Relaxed structures from a DFT study of the reaction N-H* + AlEt3 → N-AlEt2* + C2H6 (first ligand exchange) on β-Si3N4(0001) with 6.0 NH2 and 6.0 NH per nm²

They can include metastable forms and reference structures, such as a clean host or a free molecule. Learned potentials proposed many of the starting structures, and made any amorphous part.

A slab (AlC4H54N69Si45), relaxed in r2SCAN+rVV10 with the first 60 atoms held:
173
Lattice="13.1581 0 0 -6.5791 11.3953 0 0 0 25" pbc="T T F"
H 10.907 0.976 6
H 6.859 1.361 6
H 1.971 1.461 6
H 4.328 4.775 6
H 0.28 5.159 6
H 8.55 5.26 6
H -2.251 8.573 6
H 6.859 8.958 6
H 1.971 9.058 6
H 4.546 1.866 6.36
H -0.657 2.727 6.36
H 9.269 3.005 6.359
H -2.033 5.664 6.36
H 5.922 6.525 6.36
H 2.689 6.803 6.359
H 4.546 9.463 6.36
H -0.657 10.323 6.36
H -3.89 10.602 6.359
N 8.772 0 7.197
Si 10.487 0.212 7.197
Si 7.731 1.379 7.197
Si 1.52 2.207 7.197
N -0.203 2.392 7.197
N 4.609 2.426 7.197
N 8.752 2.779 7.197
N 2.193 3.798 7.197
Si 3.908 4.011 7.197
Si 1.152 5.177 7.197
Si 8.099 6.006 7.197
N -1.97 6.225 7.197
N 6.376 6.191 7.197
N 2.173 6.577 7.197
N -4.386 7.597 7.197
Si -2.672 7.809 7.197
Si 7.731 8.975 7.197
Si 1.52 9.804 7.197
N -0.203 9.989 7.197
N 4.609 10.023 7.197
N -4.406 10.375 7.197
N 4.386 0 8.649
N 10.985 1.02 8.649
N 1.97 1.372 8.649
N 6.783 1.406 8.649
Si 5.059 1.591 8.649
Si -1.152 2.42 8.649
Si 9.251 3.586 8.649
N -2.193 3.799 8.649
N 4.406 4.818 8.649
N 0.203 5.205 8.649
N 8.549 5.171 8.649
Si -1.52 5.389 8.649
Si 5.427 6.218 8.649
Si 2.672 7.384 8.649
N 4.386 7.597 8.649
N -2.173 8.617 8.649
N 1.97 8.969 8.649
N 6.782 9.003 8.649
Si 5.059 9.188 8.649
Si -1.152 10.017 8.649
Si -3.908 11.183 8.649
N 8.776 0.001 10.116
Si 10.497 0.199 10.095
Si 7.746 1.391 10.094
Si 1.507 2.208 10.101
N -0.214 2.401 10.088
N 4.613 2.409 10.085
N 8.755 2.802 10.095
N 2.194 3.799 10.132
Si 3.915 3.998 10.109
Si 1.158 5.187 10.102
Si 8.082 6.01 10.103
N -1.963 6.213 10.095
N 6.356 6.192 10.103
N 2.183 6.59 10.097
N 8.768 7.601 10.137
Si -2.667 7.798 10.104
Si 7.729 8.988 10.105
Si 1.514 9.809 10.094
N -0.213 9.971 10.096
N 4.615 10.006 10.107
N -4.402 10.386 10.094
N 10.983 1.023 11.526
N 6.798 1.404 11.538
Si 5.083 1.551 11.52
Si -1.164 2.416 11.545
N 1.98 8.983 11.546
Si -3.901 11.197 11.548
N 1.96 1.371 11.55
Si 9.241 3.613 11.557
N -2.196 3.807 11.647
N 4.409 4.789 11.578
N 0.216 5.229 11.558
N 8.527 5.191 11.563
Si -1.506 5.391 11.559
Si 5.406 6.203 11.563
Si 2.675 7.402 11.551
N -2.168 8.587 11.568
N 6.784 9.017 11.566
Si 5.052 9.219 11.61
Si -1.142 9.979 11.566
N -2.179 11.362 11.633
N 4.388 7.601 11.668
N -0.14 2.431 12.913
N 4.559 2.393 12.882
N 8.727 2.76 12.939
N -2.031 6.249 12.946
N 2.16 6.54 12.942
N -4.393 10.329 12.94
Si 10.502 0.241 12.997
Si 7.717 1.386 13.005
Si 1.55 2.21 13.015
Si 3.918 3.951 13.034
Si 1.149 5.156 13.018
Si 8.107 6.005 13.036
N 6.412 6.21 12.95
Si -2.693 7.82 13.031
Si 7.73 8.978 12.998
Si 1.591 9.845 12.99
N -0.12 9.989 12.953
N 4.578 10.065 13.008
N 8.784 0.039 13.147
N 2.203 3.803 13.172
N 8.748 7.605 13.21
H 4.226 1.775 13.616
H 9.515 2.652 13.586
H -0.483 3.102 13.6
H -2.439 5.608 13.625
H 2.892 6.548 13.644
H -3.62 10.256 13.604
H -0.453 10.693 13.615
H 5.962 6.676 13.729
N 10.871 1.289 14.325
N 6.719 1.286 14.416
N 2.111 1.401 14.425
N 0.153 5.084 14.425
N 8.673 5.183 14.44
N -2.255 8.737 14.428
N 2.228 9.064 14.441
H 11.85 1.478 14.484
H 1.925 8.1 14.542
H -1.276 8.954 14.549
N 6.735 9.168 14.48
H 1.892 0.435 14.599
H 6.062 2.036 14.584
H 8.414 4.216 14.566
N 4.46 4.459 14.571
H -0.515 5.825 14.578
H 5.411 4.763 14.711
Al 4.57 9.231 14.707
H 4.173 6.648 14.813
H 6.836 10.145 14.753
H 10.433 1.001 15.188
H 3.839 4.886 15.236
H 7.137 8.624 15.239
H 7.233 1.068 15.26
H 2.206 1.948 15.267
H 0.621 4.815 15.279
H 8.655 5.703 15.305
H -2.676 8.426 15.292
H 1.912 9.577 15.26
C 4.44 7.42 15.528
H 6.481 6.644 15.774
H 3.559 7.52 16.18
H 5.258 11.273 16.263
C 5.604 6.905 16.379
C 4.636 10.376 16.364
H 2.663 11.356 16.409
H 5.361 6.002 16.952
H 5.934 7.653 17.107
H 5.193 9.742 17.071
C 3.315 10.748 17.051
H 2.742 9.851 17.308
H 3.445 11.309 17.982

A slab (AlC4H54N69Si45), relaxed in r2SCAN+rVV10 with the first 60 atoms held:
173
Lattice="13.1581 0 0 -6.5791 11.3953 0 0 0 25" pbc="T T F"
H 10.907 0.976 6
H 6.859 1.361 6
H 1.971 1.461 6
H 4.328 4.775 6
H 0.28 5.159 6
H 8.55 5.26 6
H -2.251 8.573 6
H 6.859 8.958 6
H 1.971 9.058 6
H 4.546 1.866 6.36
H -0.657 2.727 6.36
H 9.269 3.005 6.359
H -2.033 5.664 6.36
H 5.922 6.525 6.36
H 2.689 6.803 6.359
H 4.546 9.463 6.36
H -0.657 10.323 6.36
H -3.89 10.602 6.359
N 8.772 0 7.197
Si 10.487 0.212 7.197
Si 7.731 1.379 7.197
Si 1.52 2.207 7.197
N -0.203 2.392 7.197
N 4.609 2.426 7.197
N 8.752 2.779 7.197
N 2.193 3.798 7.197
Si 3.908 4.011 7.197
Si 1.152 5.177 7.197
Si 8.099 6.006 7.197
N -1.97 6.225 7.197
N 6.376 6.191 7.197
N 2.173 6.577 7.197
N -4.386 7.597 7.197
Si -2.672 7.809 7.197
Si 7.731 8.975 7.197
Si 1.52 9.804 7.197
N -0.203 9.989 7.197
N 4.609 10.023 7.197
N -4.406 10.375 7.197
N 4.386 0 8.649
N 10.985 1.02 8.649
N 1.97 1.372 8.649
N 6.783 1.406 8.649
Si 5.059 1.591 8.649
Si -1.152 2.42 8.649
Si 9.251 3.586 8.649
N -2.193 3.799 8.649
N 4.406 4.818 8.649
N 0.203 5.205 8.649
N 8.549 5.171 8.649
Si -1.52 5.389 8.649
Si 5.427 6.218 8.649
Si 2.672 7.384 8.649
N 4.386 7.597 8.649
N -2.173 8.617 8.649
N 1.97 8.969 8.649
N 6.782 9.003 8.649
Si 5.059 9.188 8.649
Si -1.152 10.017 8.649
Si -3.908 11.183 8.649
Si 10.492 0.194 10.098
Si 7.738 1.384 10.093
Si 1.503 2.209 10.099
N -0.222 2.399 10.089
N 4.614 2.411 10.094
N 8.747 2.795 10.097
N 2.194 3.798 10.132
Si 3.916 4 10.103
Si 1.159 5.188 10.1
Si 8.089 6.007 10.105
N -1.962 6.214 10.095
N 6.364 6.189 10.094
N 2.187 6.582 10.087
N -4.377 7.597 10.14
Si -2.655 7.806 10.111
Si 7.742 8.984 10.102
Si 1.499 9.802 10.097
N -0.223 9.997 10.11
N 4.626 10.009 10.096
N -4.396 10.387 10.095
N 2.192 11.393 10.124
N 10.983 1.004 11.546
N 6.786 1.406 11.544
Si 5.065 1.577 11.549
Si -1.188 2.417 11.535
Si 2.676 7.397 11.543
N 1.957 8.964 11.532
N 1.941 1.376 11.554
Si 9.22 3.596 11.567
N 10.937 3.8 11.643
N 4.431 4.786 11.563
N 0.208 5.212 11.55
N 8.524 5.178 11.567
Si -1.511 5.378 11.551
Si 5.425 6.204 11.56
N 4.395 7.593 11.644
N -2.148 8.604 11.573
N 6.809 9.008 11.561
Si 5.087 9.181 11.557
Si -1.122 10.012 11.62
Si -3.91 11.201 11.552
N -2.194 11.391 11.658
N -0.192 2.45 12.906
N -2.01 6.238 12.943
N 6.434 6.235 12.944
N 2.198 6.484 12.905
N 4.597 10.046 12.942
N -4.402 10.323 12.932
Si 10.498 0.214 13.01
Si 7.736 1.298 12.977
Si 1.488 2.218 13.002
N 4.55 2.425 12.952
N 8.718 2.703 12.954
Si 3.895 4.012 13.02
Si 1.145 5.146 13.008
Si 8.127 6.02 13.031
Si -2.655 7.816 13.02
Si 7.733 8.963 13.029
Si 1.525 9.777 13.005
N -0.156 10.054 13.022
N 2.193 3.783 13.173
N -4.36 7.611 13.207
N 2.217 11.365 13.16
H 4.06 1.785 13.579
H 9.496 2.634 13.613
H -0.532 3.106 13.606
H -2.45 5.607 13.613
H 2.965 6.419 13.574
H 6.088 6.913 13.623
H 4.102 9.417 13.583
H -3.754 10.465 13.699
N 2.242 8.89 14.302
N 10.908 1.133 14.419
N 6.689 1.2 14.413
N 1.911 1.385 14.429
H 5.98 1.934 14.38
N 4.34 4.918 14.419
N 0.158 5.078 14.423
N 8.697 5.179 14.428
H 1.973 7.919 14.364
N 6.743 8.896 14.438
H 5.317 5.143 14.539
N -2.031 8.611 14.478
H 1.485 0.49 14.608
H 11.883 1.356 14.56
H 8.394 4.225 14.555
H -0.544 5.788 14.559
H 6.025 9.597 14.552
Al -0.776 10.673 14.721
H -1.18 8.135 14.768
H -2.688 8.532 15.248
H 2.158 9.337 15.201
H 10.489 0.78 15.269
H 7.245 1.338 15.254
H 2.018 1.925 15.272
H 3.922 4.606 15.285
H 0.65 4.867 15.28
H 8.654 5.703 15.29
H 7.214 8.682 15.305
H -3.367 11.16 15.349
H 4.256 2.059 15.781
C -2.376 11.262 15.782
H 0.583 8.036 16.275
C 0.363 10.221 16.333
H 1.423 10.502 16.254
C 4.299 1.223 16.486
H -2.333 10.484 16.561
H 5.242 1.327 17.032
C 0.235 8.824 16.952
H -0.025 10.936 17.075
H 3.5 1.386 17.22
H -0.811 8.598 17.188
H 0.794 8.704 17.886

A slab (AlC4H54N69Si45), relaxed in r2SCAN+rVV10 with the first 60 atoms held:
173
Lattice="13.1581 0 0 -6.5791 11.3953 0 0 0 25" pbc="T T F"
H 10.907 0.976 6
H 6.859 1.361 6
H 1.971 1.461 6
H 4.328 4.775 6
H 0.28 5.159 6
H 8.55 5.26 6
H -2.251 8.573 6
H 6.859 8.958 6
H 1.971 9.058 6
H 4.546 1.866 6.36
H -0.657 2.727 6.36
H 9.268 3.005 6.359
H -2.033 5.664 6.36
H 5.922 6.525 6.36
H 2.69 6.803 6.359
H 4.546 9.463 6.36
H -0.657 10.323 6.36
H -3.89 10.602 6.359
N 8.772 0 7.197
Si 10.487 0.212 7.197
Si 7.731 1.378 7.197
Si 1.52 2.207 7.197
N -0.203 2.392 7.197
N 4.609 2.426 7.197
N 8.752 2.779 7.197
N 2.193 3.798 7.197
Si 3.908 4.011 7.197
Si 1.152 5.177 7.197
Si 8.099 6.006 7.197
N -1.97 6.225 7.197
N 6.376 6.19 7.197
N 2.173 6.577 7.197
N -4.386 7.597 7.197
Si -2.672 7.809 7.197
Si 7.731 8.975 7.197
Si 1.52 9.804 7.197
N -0.203 9.989 7.197
N 4.609 10.023 7.197
N -4.406 10.375 7.197
N 4.386 0 8.649
N 10.985 1.02 8.649
N 1.97 1.372 8.649
N 6.782 1.406 8.649
Si 5.059 1.591 8.649
Si -1.152 2.42 8.649
Si 9.251 3.586 8.649
N -2.193 3.798 8.649
N 4.406 4.818 8.649
N 0.203 5.205 8.649
N 8.549 5.171 8.649
Si -1.52 5.39 8.649
Si 5.427 6.218 8.649
Si 2.672 7.384 8.649
N 4.386 7.597 8.649
N -2.173 8.617 8.649
N 1.97 8.969 8.649
N 6.782 9.003 8.649
Si 5.059 9.188 8.649
Si -1.152 10.017 8.649
Si -3.908 11.183 8.649
Si 10.492 0.195 10.097
Si 7.737 1.383 10.096
Si 1.503 2.209 10.102
N -0.222 2.401 10.089
N 4.615 2.411 10.097
N 8.744 2.796 10.098
N 2.193 3.798 10.133
Si 3.915 3.999 10.104
Si 1.158 5.188 10.101
Si 8.086 6.006 10.104
N -1.963 6.215 10.096
N 6.362 6.189 10.095
N 2.187 6.582 10.088
N -4.38 7.596 10.136
Si -2.659 7.806 10.105
Si 7.741 8.985 10.102
Si 1.503 9.803 10.095
N -0.22 9.994 10.107
N 4.628 10.011 10.095
N -4.394 10.387 10.099
N 2.193 11.394 10.119
N 10.981 1.01 11.542
N 6.788 1.395 11.548
Si -1.191 2.423 11.532
Si 2.676 7.399 11.545
N 1.969 8.968 11.526
N 1.943 1.377 11.559
Si 5.071 1.578 11.553
Si 9.214 3.596 11.57
N 10.932 3.806 11.646
N 4.424 4.791 11.562
N 0.207 5.216 11.552
N 8.521 5.18 11.569
Si -1.513 5.383 11.554
Si 5.421 6.205 11.561
N 4.395 7.595 11.645
N -2.162 8.611 11.563
N 6.81 9.011 11.562
Si 5.088 9.184 11.557
Si -1.119 10.008 11.612
Si -3.906 11.202 11.556
N -2.189 11.39 11.662
N 4.567 2.437 12.949
N -0.196 2.458 12.899
N -2.013 6.25 12.947
N 6.426 6.231 12.947
N 2.186 6.5 12.913
N 4.606 10.054 12.941
N -4.403 10.331 12.942
Si 10.497 0.219 13.005
Si 7.727 1.295 12.992
Si 1.483 2.22 13.005
N 8.708 2.705 12.957
Si 3.895 4.014 13.022
Si 1.145 5.151 13.01
Si 8.118 6.019 13.03
Si -2.674 7.822 13
Si 7.726 8.97 13.034
Si 1.532 9.777 12.998
N -0.156 10.002 13.013
N 2.219 11.365 13.146
N 2.192 3.785 13.174
N -4.371 7.613 13.203
H 4.127 1.797 13.607
H 9.483 2.641 13.62
H -0.539 3.107 13.604
H -2.467 5.618 13.609
H 2.943 6.452 13.594
H 6.077 6.907 13.625
H 4.107 9.425 13.58
H -3.799 10.528 13.732
N 2.276 8.93 14.312
N 6.73 1.127 14.444
N 10.905 1.139 14.414
N 4.332 4.917 14.427
N 0.154 5.077 14.424
N 8.695 5.184 14.428
N 6.738 8.898 14.442
N 1.869 1.4 14.452
H 6.019 1.848 14.529
H 1.955 7.986 14.467
N -2.051 8.624 14.476
H 1.462 0.498 14.645
H 11.881 1.357 14.558
H 8.393 4.229 14.555
H 5.311 5.128 14.558
H -0.555 5.781 14.552
H 6.02 9.597 14.564
Al -0.867 10.466 14.718
H -1.266 8.063 14.804
H -2.751 8.584 15.213
H 2.244 9.447 15.179
H 10.483 0.793 15.265
H 3.864 0.948 15.253
H 7.326 1.176 15.267
H 1.925 1.964 15.286
H 3.908 4.593 15.285
H 0.643 4.875 15.284
H 8.644 5.708 15.29
H 7.198 8.658 15.307
C 4.317 0.087 15.737
H -4.091 10.26 15.788
H 0.572 8.754 16.193
C 0.114 9.74 16.33
H 1.956 10.951 16.391
H 4.984 0.515 16.503
C -3.361 10.71 16.472
H -0.706 9.561 17.042
C 1.111 10.671 17.034
H -2.948 9.891 17.072
H -3.942 11.332 17.164
H 7.207 0.215 17.327
H 1.542 10.249 17.948

A slab (AlC4H54N69Si45), relaxed in r2SCAN+rVV10 with the first 60 atoms held:
173
Lattice="13.1581 0 0 -6.5791 11.3953 0 0 0 25" pbc="T T F"
H 10.907 0.976 6
H 6.859 1.361 6
H 1.971 1.461 6
H 4.328 4.775 6
H 0.28 5.159 6
H 8.55 5.26 6
H -2.251 8.573 6
H 6.859 8.958 6
H 1.971 9.058 6
H 4.546 1.866 6.36
H -0.657 2.727 6.36
H 9.269 3.005 6.359
H -2.033 5.664 6.36
H 5.922 6.525 6.36
H 2.689 6.803 6.359
H 4.546 9.463 6.36
H -0.657 10.323 6.36
H -3.89 10.602 6.359
N 8.772 0 7.197
Si 10.487 0.212 7.197
Si 7.731 1.379 7.197
Si 1.52 2.207 7.197
N -0.203 2.392 7.197
N 4.609 2.426 7.197
N 8.752 2.779 7.197
N 2.193 3.798 7.197
Si 3.908 4.011 7.197
Si 1.152 5.177 7.197
Si 8.099 6.006 7.197
N -1.97 6.225 7.197
N 6.376 6.191 7.197
N 2.173 6.577 7.197
N -4.386 7.597 7.197
Si -2.672 7.809 7.197
Si 7.731 8.975 7.197
Si 1.52 9.804 7.197
N -0.203 9.989 7.197
N 4.609 10.023 7.197
N -4.406 10.375 7.197
N 4.386 0 8.649
N 10.985 1.02 8.649
N 1.97 1.372 8.649
N 6.783 1.406 8.649
Si 5.059 1.591 8.649
Si -1.152 2.42 8.649
Si 9.251 3.586 8.649
N -2.193 3.799 8.649
N 4.406 4.818 8.649
N 0.203 5.205 8.649
N 8.549 5.171 8.649
Si -1.52 5.389 8.649
Si 5.427 6.218 8.649
Si 2.672 7.384 8.649
N 4.386 7.597 8.649
N -2.173 8.617 8.649
N 1.97 8.969 8.649
N 6.782 9.003 8.649
Si 5.059 9.188 8.649
Si -1.152 10.017 8.649
Si -3.908 11.183 8.649
Si 10.492 0.2 10.103
Si 7.739 1.389 10.102
Si 1.505 2.208 10.102
N -0.22 2.392 10.094
N 4.616 2.413 10.093
N 8.761 2.791 10.094
N 2.192 3.799 10.133
Si 3.914 3.998 10.101
Si 1.159 5.19 10.102
Si 8.087 6.006 10.102
N -1.962 6.212 10.095
N 6.362 6.19 10.094
N 2.181 6.591 10.093
N -4.386 7.597 10.133
Si -2.664 7.798 10.103
Si 7.738 8.987 10.102
Si 1.505 9.801 10.109
N -0.219 9.988 10.094
N 4.617 10.009 10.095
N -4.4 10.389 10.094
N 2.193 11.393 10.135
N 4.382 0.002 11.641
N 10.992 0.998 11.559
N 1.949 1.375 11.556
N 6.795 1.424 11.555
Si 5.076 1.586 11.552
Si -1.164 2.407 11.556
Si 9.246 3.601 11.557
N -2.193 3.798 11.648
N 4.415 4.797 11.555
N 0.216 5.225 11.557
N 8.531 5.174 11.557
Si -1.505 5.385 11.556
Si 5.419 6.204 11.554
Si 2.67 7.401 11.551
N 4.388 7.595 11.645
N -2.166 8.6 11.558
N 1.942 8.969 11.57
N 6.794 9.018 11.557
Si 5.074 9.182 11.554
Si -1.165 10.01 11.554
Si -3.913 11.199 11.554
N -0.154 2.43 12.934
N 4.558 2.446 12.934
N 8.755 2.725 12.939
N -2.023 6.249 12.937
N 6.423 6.221 12.937
N 2.212 6.497 12.934
N -0.165 10.046 12.934
N 4.547 10.041 12.935
N -4.403 10.322 12.937
Si 10.472 0.226 13.024
Si 7.719 1.366 13.023
Si 1.538 2.207 13.019
Si 3.901 4.017 13.016
Si 1.147 5.154 13.017
Si 8.118 6.007 13.021
Si -2.682 7.824 13.02
Si 7.725 8.961 13.019
Si 1.526 9.811 13.045
N 8.769 0.005 13.197
N 2.197 3.795 13.184
N -4.386 7.598 13.187
H 4.145 1.812 13.617
H 9.51 2.681 13.623
H -0.492 3.108 13.616
H -2.443 5.615 13.617
H 3.008 6.373 13.563
H 6.082 6.897 13.619
H 4.163 9.408 13.631
H -3.648 10.28 13.62
H -0.507 10.733 13.606
H 1.951 7.916 14.155
N 10.954 1.12 14.418
N 6.702 1.306 14.416
N 2.095 1.375 14.428
N 4.341 4.926 14.42
N 0.141 5.1 14.419
N 8.677 5.175 14.428
N -2.23 8.726 14.424
N 1.965 8.904 14.436
N 6.721 8.901 14.429
H 11.936 1.342 14.502
H 6.038 2.055 14.544
H -0.534 5.844 14.525
H -1.25 8.952 14.524
H 1.783 0.424 14.564
H 8.369 4.223 14.564
H 5.32 5.134 14.554
H 6.078 9.669 14.562
H 10.57 0.796 15.293
H 7.168 1.068 15.279
H 2.032 1.912 15.282
H 3.907 4.613 15.278
H 0.635 4.929 15.284
H 8.624 5.709 15.283
H -2.629 8.392 15.291
H 7.224 8.694 15.28
Al 1.78 8.959 16.205
H 8.891 0.814 16.289
H 2.239 6.465 16.393
H -0.245 6.739 16.897
H 0.284 10.857 16.939
C 1.885 7.217 17.108
C 8.795 0.368 17.281
C 1.286 10.542 17.263
H 9.804 0.108 17.612
C 0.517 6.802 17.679
H 8.435 1.157 17.948
H 2.623 7.229 17.918
H 0.543 5.827 18.176
H 1.145 10.186 18.292
H 0.154 7.522 18.418
